Relaxed surfaces of HfTi5N5 (C2/m)

Miller indices refer to the conventional cell with roughly a = 9.6 Å, b = 4.3 Å, c = 6.1 Å, beta = 108.6°. A slab's termination, or an adsorbate's site, needn't be the most stable one. Unless it was free, the lattice is the bulk crystal's, which may come from another functional.

A (110) slab (6 Hf, 30 N and 30 Ti atoms, net moment 2.7 μB), relaxed in r2SCAN:
66
Lattice="5.2579 0 0 1.7461 11.5639 0 0 0 26.6915" pbc="T T F"
N 1.162 0.359 7.604
Ti 1.768 2.02 8.348
Ti 0.928 4.966 8.347
Ti 4.309 10.866 8.285
Ti 5.326 7.924 8.395
N 2.578 3.908 8.749
N 1.697 6.833 8.75
N 6.08 9.662 8.769
N 3.451 1.091 8.853
Hf 6.95 11.536 9.322
Ti 4.316 2.904 9.395
Hf 3.436 5.765 9.429
Ti 2.608 8.636 9.384
N 0.836 1.846 10.119
N 5.24 4.696 10.129
N 4.348 7.644 10.134
N 3.479 10.484 10.109
Ti 6.053 6.524 10.736
Ti 5.134 9.448 10.745
Ti 2.567 0.733 10.773
Ti 1.626 3.671 10.751
N 2.622 5.515 11.376
N 6.12 11.288 11.375
Ti 2.635 10.289 12.049
Ti 5.337 1.553 12.07
Ti 4.405 4.493 12.05
Ti 3.583 7.352 12.057
N 1.705 0.533 12.716
N 0.848 3.364 12.705
N 5.213 6.32 12.703
N 4.342 9.151 12.711
Ti 2.61 2.354 13.346
Hf 1.737 5.248 13.343
Ti 6.112 8.136 13.346
Hf 5.23 11.023 13.348
N 4.372 1.343 13.987
N 3.516 4.174 13.975
N 2.625 7.12 13.981
N 1.753 9.951 13.989
Ti 0.816 0.215 14.642
Ti 5.142 3.154 14.621
Ti 4.332 5.982 14.642
Ti 3.384 8.919 14.635
N 0.847 4.983 15.316
N 4.345 10.756 15.315
Ti 3.594 1.037 15.941
Ti 2.654 3.975 15.919
Ti 1.833 6.823 15.947
Ti 6.172 9.747 15.956
N 5.239 0.011 16.563
N 4.385 2.861 16.572
N 3.488 5.787 16.582
N 2.619 8.627 16.558
Ti 0.904 1.804 17.297
Ti 4.359 7.635 17.307
Hf 3.53 10.507 17.263
Hf 5.275 4.735 17.369
N 1.77 3.617 17.839
N 2.643 0.799 17.942
N 6.144 6.609 17.923
N 5.27 9.438 17.942
Ti 3.452 2.687 18.344
Ti 1.64 8.347 18.297
Ti 6.039 11.305 18.345
Ti 2.658 5.405 18.406
N 4.059 4.348 19.087

A (110) slab (3 Hf, 15 N and 15 Ti atoms, net moment 1.3 μB), relaxed in r2SCAN with the first 11 atoms held:
33
Lattice="5.2579 0 0 -1.7559 5.782 0 0 0 26.0197" pbc="T T F"
Ti 0.075 1.567 11.414
Ti -0.851 4.493 11.397
N 1.717 0.537 12.018
N 0.856 3.37 12.017
Ti 2.61 2.354 12.674
Hf 1.732 5.245 12.674
N 4.365 1.338 13.33
N 3.504 4.17 13.33
Ti -0.112 3.14 13.934
Ti 0.814 0.214 13.951
N 0.848 4.976 14.622
Ti 1.81 2.127 7.717
Ti 0.908 4.979 7.669
N 3.454 1.054 8.084
N 2.588 3.898 8.101
Ti 4.347 2.868 8.699
Hf 3.436 5.761 8.761
N 0.832 1.856 9.47
N -0.024 4.687 9.47
Ti 2.552 0.736 10.061
Ti 1.625 3.663 10.069
N 2.623 5.511 10.707
Ti 2.647 3.967 15.242
Ti 3.577 1.029 15.261
N 4.373 2.849 15.894
N 3.482 5.778 15.904
Ti 0.905 1.815 16.582
Hf 0.006 4.733 16.695
N 1.766 3.614 17.148
N 2.644 0.812 17.268
Ti 3.441 2.67 17.663
Ti 2.637 5.41 17.719
N -1.219 4.338 18.404
